Relaxed surfaces of Tl2Nb4O11 (C2/c)

Miller indices refer to the conventional cell with roughly a = 34.6 Å, b = 5.0 Å, c = 5.5 Å, beta = 102.2°. A slab's termination, or an adsorbate's site, needn't be the most stable one. Unless it was free, the lattice is the bulk crystal's, which may come from another functional.

A (100) slab (8 Nb, 22 O and 4 Tl atoms), relaxed in r2SCAN+rVV10:
34
Lattice="4.9592 0 0 0 5.5475 0 0 0 29.0523" pbc="T T F"
Tl 3.94 1.416 7.389
Tl 1.019 4.19 7.389
O 1.94 2.118 8.442
O 3.019 4.891 8.442
O 0.276 0.189 9.6
O 4.684 2.963 9.6
Nb 1.303 1.661 10.095
Nb 3.657 4.435 10.095
O 2.842 0.744 10.898
O 2.117 3.518 10.898
O 0.319 1.853 11.991
O 4.64 4.627 11.991
Nb 3.759 0.948 12.802
Nb 1.2 3.722 12.802
O 2.736 2.38 13.176
O 2.224 5.154 13.176
O 4.442 0.481 14.526
O 0.517 3.255 14.526
O 2.224 1.357 15.876
O 2.736 4.13 15.876
Nb 3.759 0.014 16.251
Nb 1.2 2.788 16.251
O 4.64 1.883 17.061
O 0.319 4.657 17.061
O 2.842 0.219 18.155
O 2.117 2.993 18.155
Nb 3.657 2.075 18.957
Nb 1.303 4.849 18.957
O 0.276 0.774 19.452
O 4.684 3.547 19.452
O 3.019 1.619 20.611
O 1.94 4.393 20.611
Tl 1.019 2.32 21.664
Tl 3.94 5.094 21.664

A (100) slab (16 Nb, 44 O and 8 Tl atoms), relaxed in r2SCAN+rVV10 with the first 36 atoms held:
68
Lattice="4.9592 0 0 0 5.5475 0 0 0 46.0132" pbc="T T F"
O 4.442 0.481 14.526
O 0.517 3.255 14.526
O 2.221 1.353 15.874
O 2.738 4.127 15.874
Nb 3.759 0.012 16.249
Nb 1.2 2.785 16.249
O 4.637 1.883 17.058
O 0.322 4.657 17.058
O 2.842 0.215 18.153
O 2.117 2.989 18.153
Nb 3.658 2.073 18.955
Nb 1.302 4.846 18.955
O 0.276 0.772 19.439
O 4.684 3.546 19.439
O 3.015 1.616 20.611
O 1.944 4.389 20.611
Tl 1.025 2.331 21.662
Tl 3.934 5.105 21.662
Tl 3.505 2.34 24.351
Tl 1.454 5.114 24.351
O 4.423 0.281 25.402
O 0.536 3.055 25.402
O 2.204 1.125 26.574
O 2.755 3.899 26.574
Nb 1.178 2.598 27.058
Nb 3.781 5.372 27.058
O 4.597 1.682 27.86
O 0.363 4.456 27.86
O 2.801 0.014 28.955
O 2.158 2.788 28.955
Nb 3.679 1.885 29.764
Nb 1.28 4.659 29.764
O 0.258 0.544 30.139
O 4.701 3.318 30.139
O 2.997 1.415 31.487
O 1.962 4.189 31.487
Tl 3.94 1.416 7.389
Tl 1.019 4.19 7.389
O 1.94 2.118 8.442
O 3.019 4.891 8.442
O 0.276 0.189 9.6
O 4.684 2.963 9.6
Nb 1.303 1.661 10.095
Nb 3.657 4.435 10.095
O 2.842 0.744 10.898
O 2.117 3.518 10.898
O 0.319 1.853 11.991
O 4.64 4.627 11.991
Nb 3.759 0.948 12.802
Nb 1.2 3.722 12.802
O 2.736 2.38 13.176
O 2.224 5.154 13.176
O 0.256 2.291 32.837
O 4.703 5.065 32.837
Nb 3.68 0.948 33.211
Nb 1.28 3.722 33.211
O 2.161 0.044 34.022
O 2.798 2.818 34.022
O 4.596 1.153 35.116
O 0.363 3.927 35.116
Nb 1.177 0.236 35.918
Nb 3.782 3.009 35.918
O 2.204 1.708 36.413
O 2.755 4.481 36.413
O 4.42 2.553 37.572
O 0.539 5.327 37.572
Tl 3.499 0.481 38.625
Tl 1.461 3.254 38.625
